Relaxed structures: amorphous SiO2/HfO2 with an oxide layer of 75% Ba and 25% Nd

Each slab has the added oxide between SiO2 below and HfO2 above. Learned potentials melted, quenched and relaxed it. DFT then relaxed only its middle, for up to 12 steps.

A slab (Ba6Hf24Nd2O105Si24), relaxed in r2SCAN:
161
Lattice="10.5 0 0 0 10.5 0 0 0 30" pbc="T T F"
O 0.076 7.246 5.34
O 2.615 6.814 5.516
O 3.907 4.44 5.92
O 7.717 6.801 5.869
O 5.443 2.107 6.006
O 1.752 9.341 5.982
O 6.523 4.466 6.057
Si 1.427 7.761 6.091
O 3.986 0.092 6.166
O 5.176 6.732 6.158
Si 3.738 6.014 6.348
Si 9.23 7.217 6.269
O 6.92 10.473 6.352
Si 5.208 3.607 6.483
O 9.103 8.836 6.455
Si 6.545 5.991 6.625
Si 5.449 0.635 6.686
Si 2.524 10.424 6.913
O 1.488 1.186 7.139
Si 8.323 10.082 7.122
O 9.348 0.839 7.324
O 9.539 5.99 7.313
O 10.342 3.313 7.353
O 1.266 7.563 7.708
Si 0.108 1.765 7.834
O 3.376 6.123 7.933
O 5.057 3.62 8.1
Si 10.142 4.735 8.134
O 5.37 0.556 8.305
O 6.45 5.825 8.276
O 2.964 9.984 8.432
O 7.96 9.428 8.549
O 1.083 5.178 8.744
Si 2.001 6.512 8.704
Si 5.653 4.68 9.163
Si 4.172 0.146 9.311
O 0.555 1.498 9.366
O 9.242 4.74 9.487
O 2.399 7.409 9.947
O 5.265 9.413 9.918
Si 6.893 9.807 9.86
O 6.562 3.573 10
O 8.784 2.136 10.09
O 9.503 7.415 10.135
O 4.504 5.144 10.29
O 6.753 0.851 10.498
O 3.678 0.94 10.586
Si 10.064 1.335 10.615
Si 8.949 5.914 10.593
Si 7.322 2.387 10.771
O 7.731 9.035 11.02
O 7.456 5.922 11.061
O 9.879 10.286 11.085
Si 9.479 8.638 11.236
O 2.462 3.687 11.389
Si 2.218 7.781 11.487
Si 3.586 4.864 11.646
O 0.178 2.25 11.82
O 0.723 8.282 11.793
O 9.942 5.637 11.945
O 3.073 9.148 11.976
Si 3.566 0.239 12.076
O 2.89 6.374 12.126
O 7.513 2.568 12.369
Si 1.66 2.681 12.39
O 2.337 1.189 12.672
O 9.031 8.13 12.789
O 4.437 4.433 12.915
O 4.805 0.366 13.038
Ba 6.08 6.462 12.954
Ba 7.317 0.008 13.245
Si 9.661 6.649 13.238
O 1.24 3.414 13.738
Nd 9.332 3.521 13.754
O 8.481 5.848 14.019
O 0.396 6.955 14.219
Ba 0.832 9.892 14.218
O 9.304 1.351 14.504
Ba 4.749 2.355 14.89
Ba 2.193 5.35 15.112
O 4.364 6.42 15.632
O 2.767 0.735 15.683
O 7.073 0.142 15.953
O 10.232 4.628 16.168
Ba 9.016 6.941 16.332
Hf 8.788 0.978 16.391
O 6.338 4.704 16.409
O 9.98 9.694 16.528
Si 5.49 6.102 16.69
O 3.14 3.315 16.816
O 6.55 7.324 16.806
O 8.136 2.846 16.947
Hf 2.24 1.456 17.361
O 0.285 2.04 17.363
Hf 10.107 3.882 17.913
Nd 6.442 9.322 18.013
Hf 6.999 3.964 18.217
O 4.912 5.557 18.223
O 1.623 10.265 18.164
O 4.431 0.191 18.293
O 8.507 5.343 18.325
O 8.483 0.224 18.352
O 1.424 4.795 18.537
O 4.541 8.065 18.454
Hf 10.246 9.495 18.577
Hf 3.479 4.003 18.662
O 8.949 8.015 18.83
O 1.165 7.903 18.853
O 5.381 2.976 19.006
Hf 3.004 9.099 19.099
O 2.905 2.244 19.301
O 8.642 2.995 19.384
Hf 4.648 1.26 19.954
Hf 1.501 6.297 20.028
Hf 8.26 6.537 20.021
Hf 4.966 6.752 20.01
O 6.633 7.827 20.044
Hf 8.424 1.197 20.094
O 6.559 0.414 20.312
O 6.64 5.243 20.321
O 3.252 5.117 20.407
O 10.009 10.469 20.406
O 10.13 5.632 20.497
O 3.119 7.603 20.471
O 3.308 10.363 20.578
O 1.393 6.471 22.136
O 4.876 6.471 22.137
O 8.386 6.465 22.134
O 1.39 1.223 22.155
O 4.881 1.223 22.155
O 8.387 1.219 22.153
O 1.388 3.941 22.348
O 4.888 3.942 22.348
O 8.388 3.936 22.339
O 1.391 9.195 22.338
O 4.886 9.196 22.338
O 8.388 9.191 22.331
Hf 3.138 5.059 22.627
Hf 6.639 5.053 22.622
Hf 10.138 5.052 22.622
Hf 3.138 10.314 22.636
Hf 6.639 10.309 22.63
Hf 10.14 10.308 22.631
Hf 1.388 2.471 23.742
Hf 4.888 2.472 23.742
Hf 8.388 2.47 23.738
Hf 1.39 7.718 23.723
Hf 4.886 7.72 23.723
Hf 8.389 7.717 23.718
O 3.137 1.176 24.118
O 6.638 1.173 24.108
O 10.138 1.171 24.11
O 3.137 6.426 24.101
O 6.636 6.424 24.088
O 10.139 6.421 24.09
O 6.64 8.864 24.15
O 10.137 8.862 24.148
O 3.138 3.621 24.161
O 6.641 3.618 24.16
O 10.135 3.617 24.16
O 3.138 8.868 24.154

A slab (Ba6Hf24Nd2O105Si24), relaxed in r2SCAN:
161
Lattice="10.5 0 0 0 10.5 0 0 0 30" pbc="T T F"
O 1.272 0.677 5.449
O 3.287 2.171 5.416
O 3.533 9.895 5.36
O 3.229 7.18 5.709
O 9.991 2.781 5.803
O 2.45 4.68 5.926
Si 2.821 0.724 5.963
O 5.011 3.895 6.104
O 9.232 0.253 6.152
Si 0.002 1.269 6.21
O 7.404 2.807 6.259
Si 3.462 3.5 6.323
Si 3.416 8.642 6.39
Si 2.376 6.126 6.621
Si 8.826 3.444 6.731
O 8.62 5.064 6.83
O 0.836 6.633 6.783
Si 6.089 3.212 7.107
O 1.993 8.897 7.186
O 4.726 8.61 7.324
O 7.237 9.408 7.277
O 6.768 6.92 7.523
Si 8.752 9.887 7.452
O 3.221 0.674 7.569
O 9.786 8.64 7.624
Si 0.744 7.982 7.713
O 0.48 1.343 7.769
O 5.498 1.942 7.929
O 3.233 3.182 7.922
Si 7.53 5.58 7.945
Si 6.188 8.374 7.941
O 3.021 6.167 8.136
O 6.457 4.384 8.158
O 9.069 2.975 8.273
Si 3.953 1.817 8.471
O 8.807 0.345 8.771
Si 9.789 1.639 8.83
O 1.062 7.494 9.25
O 8.215 5.846 9.373
O 6.057 8.704 9.529
Si 2.487 6.718 9.552
O 3.566 7.814 10.015
O 3.897 1.679 10.053
O 10.203 1.865 10.371
O 2.473 5.477 10.549
Si 4.845 8.525 10.628
Ba 8.444 8.02 10.977
O 4.292 9.912 11.238
Ba 8.184 3.995 11.296
O 10.056 9.813 11.296
Si 4.472 1.008 11.408
O 6.045 1.324 11.593
Si 10.007 0.825 11.712
O 5.529 7.752 11.817
O 4.775 5.315 12.015
Si 3.121 5.372 12.061
O 8.504 1.385 12.176
O 2.684 3.878 12.525
O 7.364 6.072 12.514
Si 7.117 0.746 12.747
O 3.616 1.402 12.711
Si 5.795 6.387 12.734
O 0.521 1.226 12.907
O 2.5 6.535 12.928
O 7.171 9.688 12.961
Si 3.207 2.757 13.569
O 10.014 3.686 13.782
Ba 3.188 8.703 13.962
O 6.729 1.56 14.089
O 5.463 6.853 14.224
Si 0.347 2.306 14.274
O 4.599 3.291 14.269
O 2.017 2.476 14.614
Ba 0.689 5.701 14.847
Nd 7.422 8.208 14.937
Si 5.673 2.334 15.1
O 9.431 7.465 15.522
O 4.681 1.201 15.742
O 10.294 1.61 15.691
O 8.567 9.897 15.862
O 2.957 6.776 15.979
O 6.58 3.11 16.131
O 1.302 9.254 16.177
O 4.342 9.343 16.42
Ba 5.197 5.496 16.634
Nd 8.323 1.567 16.847
O 0.946 4.291 16.889
O 6.548 7.713 16.948
Hf 9.962 8.818 16.851
Si 4.902 0.231 17.02
Hf 2.76 8.264 17.215
O 6.452 0.124 17.487
Ba 1.547 1.722 17.628
O 1.105 7.209 18.005
O 3.931 0.692 18.193
O 3.55 4.11 18.188
Hf 1.816 5.16 18.286
O 9.37 10.468 18.326
O 8.896 7.838 18.377
Hf 6.973 8.729 18.53
O 3.597 6.94 18.706
O 8.648 3.264 18.865
O 2.196 9.446 18.955
O 5.486 2.434 19.605
O 1.458 3.626 19.555
O 6.774 6.965 19.6
O 5.266 9.045 19.67
O 0.198 5.866 19.968
Hf 1.545 7.578 19.996
Hf 3.832 3.532 20.097
Hf 3.718 10.305 20.054
Hf 7.042 3.369 20.202
Hf 8.89 6.994 20.212
Hf 9.537 0.008 20.341
O 0.136 1.625 20.298
Hf 10.118 3.566 20.318
O 5.481 4.865 20.344
Hf 4.805 6.831 20.325
O 0.049 8.662 20.504
O 3.099 1.649 20.73
O 3 5.486 20.746
O 8.075 8.91 20.717
O 8.323 5.028 20.822
O 8.05 1.688 20.852
O 3.118 8.485 20.929
O 4.239 3.457 22.42
O 9.491 3.452 22.436
O 4.24 6.959 22.416
O 9.491 6.954 22.436
O 4.238 10.46 22.419
O 9.489 10.45 22.433
O 1.714 3.457 22.618
O 6.965 3.46 22.624
O 1.711 6.957 22.613
O 6.967 6.962 22.625
O 1.711 10.454 22.614
O 6.963 10.463 22.626
Hf 2.83 1.706 22.901
Hf 8.082 1.71 22.92
Hf 2.829 5.209 22.9
Hf 8.082 5.21 22.92
Hf 2.829 8.707 22.898
Hf 8.081 8.712 22.919
Hf 0.251 3.454 24.015
Hf 5.492 3.461 24.007
Hf 0.249 6.955 24.015
Hf 5.492 6.962 24.005
Hf 0.249 10.453 24.013
Hf 5.49 10.462 24.008
O 1.401 1.703 24.432
O 4.2 1.713 24.376
O 6.642 1.713 24.442
O 9.459 1.704 24.389
O 1.397 5.208 24.432
O 4.199 5.214 24.374
O 6.639 5.212 24.437
O 9.454 5.202 24.393
O 1.398 8.702 24.433
O 4.199 8.711 24.372
O 6.639 8.713 24.438
O 9.454 8.71 24.392

A slab (Ba6Hf24Nd2O105Si24), relaxed in r2SCAN:
161
Lattice="10.5 0 0 0 10.5 0 0 0 29" pbc="T T F"
O 6.418 1.572 5.021
O 6.151 4.342 5.047
O 4.098 6.416 5.022
O 1.29 6.825 5.066
O 8.534 3.008 5.194
O 9.166 7.465 5.166
O 7.341 9.453 5.327
O 0.769 2.7 5.593
Si 6.956 3.012 5.59
O 6.619 6.899 5.598
O 4.811 10.078 5.586
O 10.021 4.987 5.655
Si 5.498 5.743 5.654
Si 6.309 0.128 5.78
Si 10.364 6.546 5.796
Si 2.75 7.057 5.761
Si 7.791 7.989 5.881
Si 9.867 3.431 6.001
O 2.774 8.665 5.992
O 2.642 0.963 6.051
Si 3.431 10.082 6.415
Si 2.055 2.389 6.549
O 3.116 3.634 6.569
O 6.863 2.955 7.223
O 5.06 5.32 7.161
O 2.64 6.227 7.155
O 6.517 0.387 7.365
O 10.346 6.828 7.407
Si 3.524 4.917 7.513
O 8.091 8.083 7.488
O 9.66 3.035 7.576
O 3.594 10.123 8.021
O 1.585 2.335 8.107
Si 6.589 1.735 8.251
Si 9.029 7.041 8.327
O 8.13 5.674 8.501
Si 0.16 2.585 8.754
O 5.184 2.002 8.945
O 3.122 4.968 9.099
O 7.734 1.564 9.304
O 3.374 7.73 9.426
Si 3.942 9.286 9.409
O 10.228 1.22 9.473
O 9.552 7.805 9.651
O 0.343 3.734 9.886
Si 2.756 6.338 10.012
O 5.464 9.078 10.029
Si 7.662 5.473 10.142
Si 8.858 1.265 10.348
O 1.234 6.695 10.471
O 6.904 6.87 10.471
O 3.209 10.246 10.479
Ba 3.863 2.78 10.683
O 6.669 4.362 10.825
Si 0.114 7.828 10.876
O 9.069 5.235 10.989
Si 9.907 3.857 11.215
Si 6.133 8.109 11.176
O 0.859 9.293 11.19
O 8.661 10.461 11.179
O 8.898 2.607 11.279
O 3.416 5.697 11.341
O 1.68 1.358 11.696
Si 2.124 10.247 11.69
O 4.926 7.559 12.191
O 9.785 7.667 12.251
O 7.127 8.706 12.304
O 0.382 3.64 12.519
Si 6.463 3.985 12.488
O 5.798 2.544 12.599
Si 4.109 6.209 12.724
Hf 9.28 9.689 12.889
Si 0.941 2.092 12.992
O 5.328 5.142 13.014
O 2.822 9.891 13.06
O 10.182 1.115 13.297
O 7.689 4.411 13.45
Ba 5.493 10.488 13.63
O 3.087 6.236 13.924
Nd 7.099 6.846 13.908
O 1.918 2.319 14.221
O 0.109 9.103 14.311
Ba 0.516 6.445 14.431
O 8.123 10.062 14.465
Ba 8.888 2.526 15.144
O 5.688 7.779 15.244
O 8.684 7.282 15.361
Ba 2.103 10.373 15.497
O 4.934 0.676 15.942
Ba 3.023 4.039 15.906
Hf 9.319 9.1 15.851
O 0.27 4.11 16.316
O 10.155 0.509 16.447
O 0.483 8.079 16.664
Nd 5.172 7.808 17.38
O 3.835 5.986 17.684
Hf 4.757 0.731 17.844
O 3.313 2.203 17.751
O 3.469 9.476 17.785
O 8.869 2.527 17.965
O 8.871 9.264 17.98
Hf 10.387 4.022 18.212
O 9.55 5.934 18.272
Hf 10.002 0.704 18.395
Hf 10.459 7.795 18.51
O 6.043 9.754 18.553
O 6.099 1.875 18.709
O 1.711 4.469 18.905
O 0.748 2.136 19.005
O 6.867 7.358 18.964
O 0.79 9.765 19.063
O 6.767 4.444 19.243
O 1.635 7.345 19.386
Hf 3.105 5.878 19.469
Hf 2.647 2.591 19.552
Hf 7.585 2.671 19.573
Hf 7.999 5.868 19.639
Hf 2.679 9.244 19.594
Hf 7.584 9.203 19.575
O 8.644 0.615 19.965
O 3.541 0.659 19.991
O 9.206 4.119 20.125
O 4.003 7.705 20.086
O 3.89 4.104 20.15
O 9.108 7.744 20.159
O 2.602 2.405 21.739
O 7.852 2.405 21.742
O 2.602 5.907 21.739
O 7.852 5.906 21.742
O 2.603 9.405 21.739
O 7.852 9.403 21.741
O 5.131 2.404 21.937
O 10.38 2.402 21.942
O 5.131 5.903 21.936
O 10.38 5.902 21.94
O 5.13 9.405 21.936
O 10.381 9.403 21.939
Hf 4.02 0.655 22.224
Hf 9.269 0.65 22.226
Hf 4.019 4.155 22.222
Hf 9.268 4.152 22.227
Hf 4.018 7.654 22.222
Hf 9.268 7.652 22.227
Hf 1.355 2.402 23.326
Hf 6.605 2.403 23.327
Hf 1.356 5.901 23.327
Hf 6.605 5.903 23.327
Hf 1.357 9.401 23.326
Hf 6.604 9.403 23.326
O 2.653 0.654 23.696
O 5.46 0.655 23.749
O 7.901 0.653 23.699
O 2.651 4.154 23.695
O 7.901 4.155 23.7
O 2.652 7.654 23.698
O 5.46 7.655 23.748
O 7.901 7.654 23.701
O 0.211 0.651 23.752
O 0.21 4.152 23.755
O 5.46 4.155 23.75
O 0.212 7.652 23.751

A slab (Ba6Hf24Nd2O105Si24), relaxed in r2SCAN:
161
Lattice="10.5 0 0 0 10.5 0 0 0 30" pbc="T T F"
O 2.559 4.74 5.441
O 5.259 4.156 5.511
O 4.433 6.752 5.455
O 10.474 4.151 5.778
Si 4.066 5.213 5.889
O 2.59 8.597 5.888
O 5.955 1.586 5.996
O 5.133 9.379 5.951
O 7.864 3.404 6.189
O 10.284 9.016 6.166
Si 4.122 8.143 6.294
Si 6.244 3.152 6.375
Si 1.242 4.993 6.393
O 0.971 6.608 6.424
O 7.634 10.082 6.452
Si 6.064 0.06 6.609
Si 1.165 8.214 6.595
Si 9.262 3.897 6.853
Si 8.955 9.348 7.091
O 3.843 5.244 7.488
O 9.126 5.378 7.495
O 8.441 7.936 7.665
O 5.896 3.523 7.921
O 1.379 4.453 7.944
O 4.256 7.725 7.892
O 5.434 0.229 8.109
O 9.848 2.943 8.068
O 1.408 8.662 8.128
O 6.817 6.023 8.269
Si 8.358 6.497 8.345
O 9.446 10.3 8.305
Si 3.867 6.323 8.682
Si 0.545 3.571 9.042
Si 6.134 4.733 8.982
O 0.874 1.96 9.445
Si 10.053 0.861 9.467
O 2.476 6.596 9.456
Si 5.127 0.755 9.604
Si 1.834 8.085 9.556
O 4.806 5.437 9.66
O 3.819 1.593 9.79
O 9 6.403 9.855
O 6.388 1.652 10.082
O 8.918 1.743 10.193
O 6.955 4.308 10.296
O 0.145 4.385 10.341
O 2.85 9.073 10.308
O 0.477 7.98 10.407
O 5.267 9.892 10.518
O 0.121 10.424 10.688
Si 7.593 1.605 11.1
Si 9.811 5.62 11.081
Si 4.224 8.905 11.221
O 4.647 7.432 11.547
Ba 2.313 1.293 11.617
Si 0.165 9.048 11.56
O 7.622 0.222 11.918
Si 7.167 4.353 11.916
O 8.596 5.131 12.086
O 0.346 6.191 12.154
O 7.455 2.764 12.25
O 9.295 8.838 12.415
Ba 2.838 5.217 12.741
O 1.322 9.171 12.657
O 3.853 9.645 12.679
O 6.117 4.891 12.989
Si 8.65 10.251 13.064
O 9.768 0.789 13.466
O 1.941 2.849 13.521
Si 2.626 9.114 13.665
Ba 5.817 7.56 13.853
O 2.906 7.591 14.093
O 7.656 9.733 14.25
Ba 9.781 6.743 14.411
O 2.387 10.217 14.785
Nd 0.899 1.521 14.921
Ba 6.438 3.235 15.239
O 3.319 5.3 15.401
Si 8.075 9.445 15.833
O 9.691 9.616 15.931
O 7.721 7.885 16.008
O 4.622 8.305 15.996
O 8.428 5.154 16.134
O 1.086 7.473 16.055
O 4.074 2.585 16.178
O 0.923 3.644 16.327
Hf 3.142 7.143 16.27
O 8.543 2.32 16.51
O 7.255 10.49 16.745
Hf 2.922 3.923 16.812
Hf 9.574 3.879 17.087
O 1.373 0.383 17.168
Hf 0.597 8.947 17.234
Ba 4.37 0.095 17.276
O 3.809 5.76 17.864
Nd 7.829 6.664 18.026
O 2.508 8.27 18.045
Hf 7.933 1.186 18.282
O 6.237 2.312 18.314
O 9.795 7.964 18.413
O 2.364 2.719 18.557
O 9.816 2.5 18.675
O 5.722 7.479 18.716
O 9.091 4.881 18.831
Hf 0.839 1.155 18.91
O 9.534 0.025 18.973
O 6.282 5.116 19.066
Si 4.843 6.008 19.188
O 6.903 10.251 19.343
O 1.202 9.868 19.797
Hf 5.95 3.244 20.006
O 4.232 4.602 20.005
Hf 2.619 8.434 20.031
O 4.181 9.64 20.013
O 0.99 4.646 20.168
Hf 5.994 8.841 20.216
Hf 9.762 8.803 20.218
Hf 9.777 3.758 20.336
Hf 2.615 3.537 20.374
O 7.851 2.528 20.511
O 4.211 7.002 20.493
O 7.935 7.804 20.506
O 4.333 2.165 20.62
O 0.801 7.524 20.644
O 0.854 2.148 20.689
O 2.595 0.248 22.188
O 6.093 0.248 22.188
O 9.596 0.248 22.188
O 2.593 5.499 22.186
O 6.095 5.499 22.186
O 9.596 5.499 22.185
O 2.595 2.773 22.38
O 6.095 2.774 22.382
O 9.592 2.774 22.38
O 2.594 8.025 22.378
O 6.094 8.025 22.381
O 9.594 8.024 22.38
Hf 0.842 1.659 22.669
Hf 4.344 1.659 22.671
Hf 7.843 1.659 22.671
Hf 0.843 6.909 22.668
Hf 4.343 6.91 22.668
Hf 7.843 6.91 22.669
Hf 2.595 4.245 23.769
Hf 6.095 4.245 23.769
Hf 9.594 4.246 23.769
Hf 2.594 9.495 23.77
Hf 6.095 9.495 23.771
Hf 9.595 9.495 23.771
O 0.845 0.289 24.145
O 4.344 0.289 24.146
O 7.844 0.288 24.145
O 0.843 5.54 24.143
O 4.343 5.539 24.143
O 7.846 5.539 24.142
O 0.843 3.098 24.192
O 4.344 3.098 24.195
O 7.843 3.097 24.198
O 0.844 8.347 24.194
O 4.343 8.347 24.195
O 7.844 8.347 24.196

A slab (Ba6Hf24Nd2O105Si24), relaxed in r2SCAN:
161
Lattice="10.5 0 0 0 10.5 0 0 0 30" pbc="T T F"
O 8.712 0.802 5.493
O 0.924 1.578 5.607
O 3.072 6.178 5.649
O 3.571 0.845 5.66
O 9.361 3.34 5.735
O 2.744 3.464 5.748
O 8.337 8.736 5.934
O 6.132 10.405 5.891
Si 9.87 1.815 6.072
O 0.664 5.128 6.056
O 8.807 6.131 6.144
O 4.128 8.732 6.119
Si 2.43 1.911 6.177
Si 7.721 10.218 6.236
Si 2.249 4.91 6.297
Si 4.583 10.281 6.418
Si 9.651 4.77 6.478
Si 3.612 7.319 6.705
Si 8.448 7.494 6.974
O 4.711 6.505 7.583
O 9.931 1.533 7.676
O 7.008 7.413 7.668
O 2.352 7.602 7.714
O 2.51 1.845 7.804
O 7.852 10.403 7.849
O 2.392 4.998 7.922
O 4.439 0.126 8.021
O 9.295 4.494 8.051
O 7.606 2.42 8.345
O 9.434 7.773 8.252
O 6.715 4.896 8.433
Si 6.062 6.389 8.443
Si 8.604 1.15 8.53
Si 3.667 1.329 8.822
Si 7.96 3.932 8.803
Si 2.115 6.365 8.753
O 4.771 2.489 9.198
O 0.698 6.489 9.534
Si 9.943 7.5 9.709
O 3.177 6.521 9.938
O 5.893 7.087 9.901
O 9.025 0.751 10.047
O 3.261 0.529 10.216
O 8.351 3.938 10.382
O 10.278 8.899 10.384
O 5.104 4.777 10.527
O 8.746 6.818 10.546
Si 4.511 3.279 10.68
O 2.886 3.607 10.819
Si 9.99 10.34 11.078
Si 5.45 6.19 11.157
O 0.986 0.442 11.269
O 0.337 3.778 11.388
Si 2.857 7.059 11.423
O 2.379 8.592 11.377
Si 2.487 10.299 11.495
Si 9.244 3.813 11.763
O 5.218 2.622 11.927
Si 1.819 4.201 11.871
Si 8.263 6.518 12.041
O 1.901 5.884 12.109
O 6.741 5.992 12.102
O 4.335 6.897 12.114
Ba 6.911 0.764 12.223
O 9.293 10.303 12.484
O 9.148 5.282 12.589
O 8.649 2.711 12.713
O 2.956 0.035 12.986
O 8.413 7.796 13.002
O 2.106 3.509 13.299
Ba 0.538 0.843 14.23
Ba 6.478 4.134 14.154
Si 7.539 8.305 14.338
O 6.767 9.702 14.272
Ba 0.173 6.802 14.565
O 6.6 7.038 14.733
Si 2.592 3.665 14.855
O 4.171 3.765 15.17
O 1.736 4.929 15.426
Ba 3.967 9.257 15.514
O 8.642 8.36 15.569
O 2.179 2.333 15.681
O 0.875 9.194 15.82
O 7.838 2.36 15.857
O 8.839 5.425 15.856
O 5.071 0.932 16.074
Nd 7.183 0.208 16.705
Hf 7.457 6.868 16.665
Hf 4.018 2.34 16.908
Hf 8.3 3.824 17.01
O 6.548 5.097 17.043
O 6.276 8.516 17.133
Hf 1.287 4.824 17.444
O 0.865 6.742 17.449
Hf 0.023 8.684 17.497
O 10.27 3.532 17.613
O 3.172 4.248 17.845
O 9.064 9.999 18.049
O 3.927 9.867 18.141
O 8.771 7.105 18.173
O 2.828 1.659 18.339
O 5.354 3.006 18.282
O 4.38 6.905 18.327
Hf 5.029 5.082 18.654
O 8.16 3.134 18.866
O 1.238 9.359 18.885
Hf 5.208 8.593 18.965
O 6.651 0.284 19.097
O 1.231 4.431 19.516
Hf 2.759 10.479 19.647
Hf 10.035 3.126 19.768
O 6.621 5.426 19.766
Hf 2.762 3.064 19.904
Hf 8.314 9.977 19.948
O 6.929 8.337 20.033
Hf 8.14 6.636 20.078
Ba 1.564 7.034 20.102
O 1.138 1.864 20.164
Nd 6.486 2.365 20.2
O 4.063 4.628 20.429
O 8.988 1.367 20.531
O 9.374 4.981 20.537
O 3.821 8.748 20.469
O 4.055 1.48 20.565
O 9.445 8.328 20.553
O 2.702 3.154 22.177
O 7.956 3.172 22.177
O 2.707 6.643 22.183
O 7.959 6.672 22.175
O 2.701 10.167 22.186
O 7.953 10.161 22.185
O 5.23 3.163 22.364
O 10.479 3.165 22.378
O 5.232 6.66 22.366
O 10.486 6.666 22.375
O 5.225 10.164 22.38
O 10.48 10.163 22.391
Hf 4.11 1.415 22.667
Hf 9.367 1.415 22.669
Hf 4.111 4.91 22.661
Hf 9.366 4.918 22.662
Hf 4.118 8.409 22.664
Hf 9.366 8.413 22.674
Hf 1.45 3.161 23.766
Hf 6.695 3.167 23.757
Hf 1.45 6.657 23.768
Hf 6.7 6.663 23.757
Hf 1.451 10.161 23.774
Hf 6.698 10.165 23.765
O 2.74 1.414 24.143
O 7.986 1.422 24.131
O 2.74 4.901 24.137
O 7.987 4.922 24.128
O 2.742 8.405 24.131
O 7.99 8.414 24.14
O 0.299 1.416 24.199
O 5.548 1.42 24.19
O 0.297 4.916 24.195
O 5.545 4.914 24.186
O 0.302 8.408 24.204
O 5.551 8.411 24.189

A slab (Ba6Hf24Nd2O105Si24), relaxed in r2SCAN:
161
Lattice="10.5 0 0 0 10.5 0 0 0 30" pbc="T T F"
O 4.519 5.859 5.389
O 6.736 7.377 5.529
O 4.384 8.617 5.491
O 4.951 3.143 5.724
O 5.227 0.574 5.926
O 8.844 5.83 5.867
Si 5.155 7.275 5.912
O 8.979 3.137 6.066
O 2.621 10.382 6.178
O 0.638 4.596 6.323
Si 4.517 4.554 6.38
Si 4.161 9.939 6.398
Si 8.043 7.101 6.463
O 9.036 8.365 6.525
O 8.569 0.456 6.572
O 1.422 2.11 6.633
Si 9.541 4.578 6.582
Si 5.426 1.963 6.741
Si 8.461 1.982 7.088
O 3.075 4.313 7.074
Si 1.598 0.597 7.214
Si 1.624 3.633 7.188
O 6.899 2.22 7.307
Si 9.264 9.726 7.362
O 0.322 10.137 7.407
O 5.689 4.797 7.487
O 5.017 7.252 7.539
O 7.51 6.721 7.961
O 4.37 9.854 8.037
O 4.508 1.939 8.095
O 9.303 4.631 8.216
Si 6.006 6.187 8.26
O 9.339 2.092 8.469
O 2.257 0.732 8.692
O 1.1 3.578 8.741
O 8.564 9.489 8.829
Si 3.866 0.668 8.879
Si 10.008 3.449 9.101
O 5.888 6.017 9.852
O 4.305 0.825 10.386
Si 8.678 8.992 10.378
Ba 4.708 3.495 10.481
O 9.99 8.085 10.565
O 9.709 3.515 10.67
O 7.334 8.088 10.738
O 7.088 3.031 11.118
Si 6.826 6.599 11.122
O 8.041 5.547 11.294
O 3.842 7.857 11.283
O 8.674 10.299 11.293
Si 8.311 3.943 11.511
O 3.704 5.079 12.015
O 0.856 6.235 12.011
Si 0.212 7.667 11.995
O 1.434 8.888 12.069
Ba 6.292 0.162 12.185
Ba 0.239 0.851 12.155
Si 4.173 6.534 12.315
O 5.831 6.602 12.388
Si 2.965 8.582 12.449
O 3.511 10.018 13.016
O 8.83 3.747 13.057
O 9.831 8.005 13.293
O 3.32 7.367 13.537
O 9.142 1.306 14.019
O 6.724 2.362 13.988
Si 8.332 2.668 14.221
Ba 0.341 5.475 14.318
O 6.634 9.062 14.253
O 4.388 1.474 14.444
Si 3.544 0.094 14.561
Si 5.506 2.52 15.065
O 2.109 0.323 15.221
O 4.849 3.951 15.201
Ba 9.016 9.359 15.251
O 4.338 9.522 15.465
O 8.459 3.486 15.605
Si 5.816 8.769 15.592
O 0.66 3.393 16.118
O 5.479 7.286 16.115
O 10.21 7.103 16.261
O 6.038 2.026 16.51
O 6.623 9.589 16.787
Ba 2.498 8.243 16.874
Nd 2.193 1.997 16.98
Nd 5.039 5.27 16.993
O 2.88 5.744 17.158
O 9.527 1.21 17.297
Hf 9.543 3.221 17.256
Si 9.713 6.796 17.744
Hf 6.222 0.659 17.894
O 8.832 5.389 17.948
O 4.296 0.275 18.097
O 3.614 3.266 18.283
O 8.76 8.069 18.274
O 0.58 6.416 18.643
O 0.755 8.968 18.654
O 1.257 0.96 18.779
O 7.923 3.136 18.75
O 0.791 3.562 18.756
Hf 2.247 5.092 18.914
Hf 9.963 10.496 18.884
O 4.179 8.303 18.976
O 7.814 0.095 19.243
O 4.413 5.263 19.433
O 5.765 1.478 19.897
Hf 8.071 5.129 19.915
O 6.613 6.666 19.976
Hf 4.103 10.225 20.02
Hf 4.421 3.124 20.137
Hf 7.837 8.33 20.128
Hf 0.76 7.784 20.249
Hf 1.174 2.29 20.302
O 2.448 6.607 20.341
O 9.785 1.397 20.381
O 3.113 1.481 20.436
Hf 7.829 2.061 20.393
O 9.226 6.714 20.442
Hf 4.524 7.071 20.369
O 5.906 9.178 20.745
O 9.638 9.229 20.726
O 2.525 3.908 20.759
O 6.348 3.893 20.759
O 9.298 3.894 20.843
O 2.51 9.259 20.807
O 0.829 2.696 22.41
O 4.321 2.694 22.411
O 7.816 2.694 22.412
O 4.318 7.947 22.389
O 7.817 7.949 22.386
O 0.825 7.952 22.385
O 0.825 5.223 22.595
O 4.321 5.22 22.605
O 7.821 5.22 22.601
O 0.827 10.479 22.583
O 4.33 10.477 22.586
O 7.825 10.477 22.584
Hf 2.572 4.105 22.897
Hf 6.07 4.106 22.898
Hf 9.574 4.108 22.893
Hf 2.577 9.36 22.865
Hf 6.076 9.359 22.868
Hf 9.576 9.363 22.863
Hf 0.828 1.438 23.987
Hf 4.328 1.438 23.99
Hf 7.826 1.438 23.989
Hf 0.824 6.701 23.974
Hf 4.321 6.701 23.981
Hf 7.822 6.7 23.976
O 2.57 7.992 24.343
O 6.07 7.993 24.344
O 9.572 7.992 24.335
O 2.579 0.288 24.401
O 6.079 0.289 24.407
O 9.577 0.29 24.401
O 2.575 2.732 24.372
O 6.07 2.735 24.373
O 9.575 2.734 24.363
O 2.569 5.55 24.417
O 6.073 5.553 24.416
O 9.575 5.553 24.41
